Relaxed structures from a DFT study of these cases:
- ethanol adsorbed on amorphous Ta2O5 with 4.7 OH per nm²
- the reaction OH* + EtOH → OEt* + H2O (EtOH = ethanol) on amorphous Ta2O5 with 4.7 OH per nm²
- the reaction EtOH → OEt* + H* (by O-H scission; EtOH = ethanol) on amorphous Ta2O5 with 4.7 OH per nm²

They can include metastable forms and reference structures, such as a clean host or a free molecule. Learned potentials proposed many of the starting structures, and made any amorphous part.

A slab (C2H18O67Ta24), relaxed in r2SCAN+rVV10 with the first 49 atoms held:
111
Lattice="11.1278 0 0 -0.443 11.4116 0 0 0 30" pbc="T T F"
H 3.724 9.519 6
H 2.882 7.387 6.176
O 2.842 9.295 6.318
O 2.924 6.495 6.567
H 0.595 9.244 6.573
H 1.854 0.684 7.546
O 0.745 9.534 7.479
H 6.773 5.905 7.679
O 9.882 7.999 7.74
O 7.698 6.181 7.752
O 4.599 10.292 7.785
O 2.536 0.328 8.125
O 4.84 5.154 8.054
Ta 2.679 9.712 8.248
Ta 3.183 6.081 8.387
O 7.596 0.341 8.471
O 9.711 10.951 8.577
H 5.228 4.592 8.747
O 1.61 5.16 8.701
O 10.525 2.332 8.774
O 10.202 5.142 8.752
Ta 9.133 6.652 8.841
O 3.209 7.957 8.753
Ta 5.841 0.005 9.033
O 1.934 2.64 8.963
Ta 10.502 9.309 9.037
O 4.866 1.625 9.154
Ta 9.224 1.087 9.33
Ta 0.372 3.85 9.551
O 7.918 2.576 9.663
O 1.227 9.526 9.707
Ta 3.028 1.444 9.814
O 8.508 8.423 9.819
O 3.427 10.754 9.916
O -0.254 7.551 10.128
O 3.652 5.792 10.381
O 8.093 5.994 10.474
O 5.946 4.169 10.618
O 5.814 10.594 10.649
Ta 7.89 4.029 10.814
O 9.86 3.814 10.904
O 9.649 0.663 11.041
O 5.704 8.032 10.97
O 10.435 9.963 11.014
O 1.763 1.004 11.234
O 3.557 2.826 11.165
O 1.224 3.877 11.188
Ta 7.494 7.897 11.373
O 2.809 8.551 11.393
Ta 4.325 4.612 11.551
Ta 0.815 8.417 11.551
Ta 4.357 9.554 11.641
Ta -0.203 11.403 12.206
O 1.242 6.76 12.421
O -0.054 2.032 12.532
O 7.718 9.399 12.48
O 8.01 3.525 12.592
O 3.715 11.157 12.608
Ta 1.954 2.707 12.704
O 10.216 8.091 12.728
O 0.979 9.968 12.733
O 2.917 4.597 12.94
O 5.379 5.498 12.891
Ta 10.043 3.583 12.967
O 9.99 5.424 12.989
O 7.714 6.812 13.002
O 4.888 8.977 13.352
O 1.591 0.868 13.714
O 3.555 2.281 13.692
O 9.723 11.106 13.707
O 0.794 3.899 13.846
Ta 1.747 5.815 14.038
Ta 9.669 6.998 14.087
Ta 3.413 0.398 14.198
Ta 8.237 10.129 14.169
Ta 6.521 5.911 14.315
O 3.042 7.159 14.289
O 6.755 11.307 14.255
O 9.403 3.117 14.739
O 0.161 6.639 14.942
O 8.695 8.465 14.987
O 2.971 10.011 14.978
Ta 4.078 8.497 15.122
O 6.322 4.233 15.25
O 8.363 5.644 15.162
O 5.708 7.199 15.263
O 4.891 0.807 15.474
H 0.483 9.964 15.606
O 2.401 5.171 15.78
H 0.391 0.945 15.86
Ta 8.043 3.723 15.874
Ta 6.572 0.3 16.062
H 2.179 4.3 16.12
O 2.389 0.867 16.211
O 5.424 9.727 16.205
O 8.07 10.721 16.183
O 7.412 1.998 16.345
C 1.039 0.471 16.594
C 0.42 10.382 16.611
O 3.493 7.858 16.843
H 3.012 0.59 16.895
H 3.166 6.948 16.911
H 8.273 10.083 16.871
H 10.566 10.148 17.025
H 5.552 9.382 17.096
H 1.176 9.891 17.227
H 0.848 0.914 17.575
O 8.621 4.233 17.606
H 8.937 5.115 17.817
O 6.447 0.029 17.996
H 6.881 0.652 18.583
